Relaxed point defects in CoGeTeO6 (P42nm)

Each is one defect in a periodic cell, named by the atoms that it adds and removes. Nearby atoms may have rearranged, and its site needn't be the most stable one. Unless it was free, the lattice is the bulk crystal's, which may come from another functional.

One O vacancy (Co12Ge12O71Te12), relaxed in r2SCAN:
107
Lattice="-4.5509 0 8.9976 -4.5509 9.1018 0 -4.5509 -9.1018 -8.9976" pbc="T T T"
Te -6.822 -2.25 -7.478
O -5.356 -8.154 -7.347
O -8.162 -0.785 -7.345
O -5.925 -5.878 -6.057
O -7.792 -3.161 -6.074
O -5.884 -1.356 -6.058
Ge -4.542 -4.53 -6.035
Ge -9.287 -0.173 -5.995
O -8.24 -0.827 -4.565
O -9.93 0.87 -4.565
Co -6.839 -6.814 -4.498
O -8.25 -5.389 -4.525
O -3.701 -5.444 -4.545
O -5.393 -3.709 -4.529
Co -6.812 -2.283 -4.504
O -5.426 0.856 -4.549
Co -6.737 2.359 -4.517
Te -4.549 -4.575 -2.994
Te -9.1 -4.538 -2.983
Te -9.08 0.024 -2.991
Te -4.553 0.009 -3.004
O -7.69 1.391 -2.969
O -7.721 -7.73 -2.932
O -5.93 -5.937 -2.907
O -7.733 -3.153 -2.924
O -3.177 -3.193 -2.923
O -10.466 -1.352 -2.925
O -5.917 -1.376 -2.925
O -5.91 3.194 -2.895
O -8.173 -5.453 -1.574
O -5.484 -3.651 -1.578
O -10.026 -3.605 -1.561
O -8.154 -0.906 -1.583
O -3.625 -0.924 -1.585
O -9.99 0.944 -1.582
O -5.471 0.925 -1.576
O -8.187 3.599 -1.567
O -3.614 3.636 -1.552
O -5.471 5.486 -1.562
Ge -6.844 -6.836 -1.491
Ge -6.81 -2.279 -1.522
Ge -2.28 -2.276 -1.536
Ge -11.37 -2.246 -1.509
Ge -6.815 2.277 -1.519
O -7.712 -7.717 -0.123
O -3.165 -3.163 -0.07
O -10.513 -5.975 -0.019
Co -9.107 -4.527 0.007
O -7.675 -3.117 -0.039
O -10.532 -1.389 -0.022
O -5.954 -1.428 -0.039
O -1.444 -1.437 -0.003
Co -9.071 -0.001 0
Co -4.545 0 -0.005
Co -0.009 0.003 0.003
O -7.654 1.417 -0.038
O -3.103 1.407 -0.012
O -5.958 3.131 -0.03
Co -9.164 4.476 0.009
Co -4.546 4.562 0.009
O -3.153 6.021 -0.009
O -10.583 3.07 0.051
Te -6.808 -2.286 1.503
Te -6.816 2.28 1.506
Te -2.271 2.294 1.52
Te -6.898 6.758 1.47
O -8.239 -5.369 1.581
O -10.032 -3.623 1.586
O -5.434 -3.64 1.578
O -8.164 -0.916 1.576
O -3.655 -0.92 1.576
O -9.907 0.872 1.579
O -5.433 0.907 1.579
Te -11.475 2.172 1.581
O -8.175 3.655 1.582
O -3.649 3.66 1.591
O -5.477 5.445 1.581
O -7.743 -3.179 2.94
O -5.889 -1.352 2.928
O -3.177 1.326 2.923
O -7.709 1.351 2.941
O -10.406 3.244 2.95
O -5.887 3.201 2.932
O -7.775 5.877 2.936
O -5.984 7.671 2.925
Ge -9.07 0.006 2.956
Ge -4.559 -0.008 2.976
Ge -9.111 4.532 2.995
Ge -4.562 4.554 2.985
Co -6.82 -2.271 4.502
O -3.698 -0.858 4.469
O -8.241 -0.835 4.464
O -5.398 0.857 4.467
Co -6.814 2.286 4.508
O -8.221 3.713 4.502
O -9.935 5.425 4.5
O -5.414 5.409 4.478
Co -6.866 6.793 4.52
Te -4.548 0.007 6.002
Te -9.086 4.564 6.022
O -5.926 -1.371 6.08
O -7.736 1.388 6.084
O -5.917 3.181 6.096
O -7.715 5.932 6.112
O -5.493 0.912 7.42
O -8.192 8.171 7.421
Ge -6.821 2.276 7.484
